Relaxed crystal structures

TaRhP2 (P63/mmc), relaxed in r2SCAN:
{"group": "P6_3/mmc", "cell": {"a": 3.429, "c": 11.845}, "sites": [["Rh", "2a", 0, 0, 0], ["Ta", "2b", 0, 0, 0.25], ["P", "4f", "1/3", "2/3", 0.1153]]}

W3NiP4 (R3m), relaxed in r2SCAN:
{"group": "R3m", "cell": {"a": 3.276, "c": 36.295}, "sites": [["Ni", "3a", 0, 0, 0], ["W", "3a", 0, 0, 0.0782], ["W", "3a", 0, 0, 0.1648], ["W", "3a", 0, 0, 0.9231], ["P", "3a", "1/3", "2/3", 0.0357], ["P", "3a", "1/3", "2/3", 0.1227], ["P", "3a", "1/3", "2/3", 0.2101], ["P", "3a", "1/3", "2/3", 0.2977]]}

W3NiP4 (R3m), no spin, relaxed in r2SCAN:
{"group": "R3m", "cell": {"a": 3.245, "c": 37.212}, "sites": [["Ni", "3a", 0, 0, 0], ["W", "3a", 0, 0, 0.0748], ["W", "3a", 0, 0, 0.1608], ["W", "3a", 0, 0, 0.2461], ["P", "3a", "1/3", "2/3", 0.0331], ["P", "3a", "1/3", "2/3", 0.1185], ["P", "3a", "1/3", "2/3", 0.2038], ["P", "3a", "1/3", "2/3", 0.2894]]}

HfCuGeP (P4/nmm), relaxed in r2SCAN:
{"group": "P4/nmm", "origin": 2, "cell": {"a": 3.612, "c": 9.43}, "sites": [["Hf", "2c", 0.25, 0.25, 0.2314], ["Cu", "2b", 0.75, 0.25, 0.5], ["Ge", "2a", 0.75, 0.25, 0], ["P", "2c", 0.25, 0.25, 0.6706]]}

ZrCuGeP (P4/nmm), relaxed in r2SCAN:
{"group": "P4/nmm", "origin": 2, "cell": {"a": 3.636, "c": 9.5}, "sites": [["Zr", "2c", 0.25, 0.25, 0.2335], ["Cu", "2b", 0.75, 0.25, 0.5], ["Ge", "2a", 0.75, 0.25, 0], ["P", "2c", 0.25, 0.25, 0.6669]]}
